Relaxed surfaces of STe3La4 (Pm-3m)

Miller indices refer to the conventional cell with roughly a = 6.3 Å. A slab's termination, or an adsorbate's site, needn't be the most stable one. Unless it was free, the lattice is the bulk crystal's, which may come from another functional.

A (100) slab (8 La, 2 S and 6 Te atoms), relaxed in r2SCAN+rVV10 with the first 8 atoms held:
16
Lattice="6.3404 0 0 0 6.3404 0 0 0 25.1506" pbc="T T F"
La 0 0 10.99
Te 3.17 0 10.99
Te 0 3.17 10.99
La 3.17 3.17 10.99
S 0 0 14.16
La 3.17 0 14.16
La 0 3.17 14.16
Te 3.17 3.17 14.16
Te 3.17 3.17 7.47
S 0 0 7.979
La 3.17 0 7.955
La 0 3.17 7.955
La 0 0 16.93
La 3.17 3.17 17.21
Te 3.17 0 17.549
Te 0 3.17 17.549

A (110) slab (12 La, 3 S and 9 Te atoms), relaxed in r2SCAN+rVV10:
24
Lattice="6.3404 0 0 0 8.9667 0 0 0 29.09" pbc="T T F"
Te 3.17 2.486 7.577
La 0 2.528 8.371
Te 0 8.721 9.774
La 3.17 0.286 10.035
La 3.17 4.284 10.223
S 0 4.424 10.37
Te 3.17 6.77 12.148
La 0 2.041 12.271
La 0 6.715 12.303
Te 3.17 2.204 12.481
Te 0 4.382 14.545
La 3.17 4.603 14.545
La 3.17 8.825 14.545
S 0 8.86 14.545
Te 3.17 2.204 16.609
La 0 2.041 16.819
La 0 6.715 16.787
Te 3.17 6.77 16.942
S 0 4.424 18.72
La 3.17 4.284 18.867
La 3.17 0.286 19.055
Te 0 8.721 19.316
La 0 2.528 20.719
Te 3.17 2.486 21.513

A (310) slab (24 La, 6 S and 18 Te atoms), relaxed in r2SCAN+rVV10 with the first 16 atoms held:
48
Lattice="6.3404 0 0 0 20.0501 0 0 0 26.6675" pbc="T T F"
S 0 8.02 11.83
La 3.17 8.02 11.83
Te 0 18.045 11.83
La 3.17 18.045 11.83
La 0 5.013 12.833
Te 3.17 5.013 12.833
La 0 15.038 12.833
Te 3.17 15.038 12.833
S 0 2.005 13.835
La 3.17 2.005 13.835
Te 0 12.03 13.835
La 3.17 12.03 13.835
La 0 9.023 14.838
Te 3.17 9.023 14.838
La 0 19.048 14.838
Te 3.17 19.048 14.838
Te 0 10.119 7.588
La 3.17 9.963 7.993
La 3.17 19.79 8.146
S 0 19.737 8.212
Te 3.17 16.772 8.496
Te 3.17 6.972 8.624
La 0 16.916 8.997
La 0 7.226 9.176
Te 0 4.011 9.564
La 3.17 4.097 9.924
S 0 14.045 10.001
La 3.17 14 9.953
La 0 11.127 10.737
La 0 1.052 10.907
Te 3.17 1.056 10.86
Te 3.17 11.015 10.868
S 0 16.007 15.696
La 3.17 16.051 15.844
Te 0 5.97 15.885
La 3.17 6.019 15.934
La 0 2.831 16.481
La 0 13.041 16.715
Te 3.17 3.006 17.06
Te 3.17 13.155 17.088
S 0 10.245 17.647
La 3.17 10.093 17.679
La 3.17 19.921 17.758
Te 0 0.057 18.062
La 0 17.014 18.316
La 0 7.627 18.522
Te 3.17 16.937 18.997
Te 3.17 7.217 19.076
